Relaxed surfaces of Pt3Te2 (R32)

Miller indices refer to the conventional cell with roughly a = 6.8 Å, c = 8.1 Å. A slab's termination, or an adsorbate's site, needn't be the most stable one. Unless it was free, the lattice is the bulk crystal's, which may come from another functional.

A (10-11) slab with PtTe2 beyond the crystal's formula (Pt16Te12), relaxed in r2SCAN:
28
Lattice="6.6468 0 0 0 6.7564 0 0 0 26.2718" pbc="T T F"
Te 4.913 0.054 7.104
Te 1.747 3.516 7.086
Pt 4.118 4.411 7.537
Pt 3.254 1.795 8.419
Pt 0.006 5.085 8.386
Pt 5.708 0.744 9.511
Te 1.638 0.053 9.585
Te 5.075 3.304 9.693
Pt 2.359 4.214 9.689
Te 1.35 3.313 11.894
Te 4.691 6.702 11.883
Pt 0.617 0.754 11.952
Pt 3.98 4.134 11.974
Pt 3.102 1.659 13.136
Pt 6.426 5.047 13.136
Pt 5.588 0.754 14.32
Pt 2.225 4.134 14.298
Te 4.854 3.313 14.378
Te 1.514 6.702 14.388
Te 1.13 3.304 16.579
Pt 3.845 4.214 16.583
Te 4.567 0.053 16.687
Pt 0.497 0.744 16.761
Pt 2.951 1.795 17.852
Pt 6.199 5.085 17.886
Pt 2.087 4.411 18.734
Te 1.292 0.054 19.168
Te 4.457 3.516 19.185

A (10-11) slab with PtTe2 beyond the crystal's formula (Pt7Te6), relaxed in r2SCAN:
13
Lattice="4.7389 0 0 -0.0775 4.7383 0 0 0 26.2718" pbc="T T F"
Te 3.457 3.684 7.19
Pt 1.065 3.519 8.425
Te 1.127 1.151 9.583
Pt 3.42 4.625 9.597
Te 3.308 3.325 11.906
Pt 4.625 1.014 11.953
Pt 0.967 3.401 13.136
Pt 3.336 4.52 14.318
Te 1.081 1.061 14.366
Pt 4.522 0.928 16.675
Te 3.219 3.278 16.689
Pt 0.85 3.301 17.847
Te 0.724 0.906 19.082

A (10-11) slab with Te2 beyond the crystal's formula (Pt12Te10), relaxed in r2SCAN:
22
Lattice="6.6468 0 0 0 6.7564 0 0 0 25.9364" pbc="T T F"
Te 2.31 5.939 7.714
Te 5.019 0.244 9.23
Te 1.498 3.342 9.325
Pt 1.016 0.653 9.463
Pt 3.85 4.68 9.548
Pt 3.323 1.831 10.592
Pt 6.526 5.099 10.559
Pt 5.82 0.882 11.693
Te 4.992 3.437 11.797
Pt 2.265 4.222 11.851
Te 1.693 0.081 11.973
Te 4.622 0.081 13.964
Te 1.324 3.437 14.139
Pt 4.05 4.222 14.085
Pt 0.496 0.882 14.244
Pt 2.992 1.831 15.344
Pt 6.436 5.099 15.378
Pt 2.466 4.68 16.389
Pt 5.3 0.653 16.474
Te 4.817 3.342 16.611
Te 1.297 0.244 16.706
Te 4.005 5.939 18.223
